Relaxed structures: P42/mnm MoO2(100) on P63mc AlN(11-20)

2 cells of MoO2(100) on 1 of AlN(11-20), with [010] along [0001]; the film is strained by +1.2% and −0.7% in the plane and −0.7% along its normal. The learned potential PET-MAD placed the film on the substrate, for up to three pairs of terminations. DFT then relaxed up to 6 Å on each side of the interface, with the rest of the substrate held and the rest of the film rigid, and the same atoms of each slab alone.

The strained slab of P42/mnm MoO2(100) alone (10 Mo and 20 O atoms), relaxed in r2SCAN+rVV10:
30
Lattice="4.9718 0 0 0 5.3721 0 0 0 25.6" pbc="T T F"
O 1.774 1.604 6.705
O 1.782 4.355 6.701
Mo 2.055 2.981 8.009
Mo 2.014 0.292 8.093
O 3.283 1.645 8.797
O 3.284 4.314 8.798
O 0.612 0.292 9.334
O 0.717 2.979 9.261
Mo 4.546 1.763 10.416
Mo 4.547 4.195 10.417
O 3.474 0.293 11.369
O 3.387 2.978 11.451
O 0.945 1.651 11.756
O 0.945 4.305 11.756
Mo 2.031 0.292 12.825
Mo 2.031 2.978 12.825
O 3.089 1.635 13.938
O 3.089 4.321 13.938
O 0.611 0.29 14.204
O 0.611 2.976 14.204
Mo 4.498 1.633 15.226
Mo 4.498 4.319 15.226
O 3.458 0.291 16.417
O 3.458 2.977 16.417
O 0.892 1.637 16.751
O 0.892 4.323 16.751
Mo 2.052 0.292 17.628
Mo 2.052 2.978 17.628
O 2.197 1.636 18.977
O 2.197 4.322 18.977
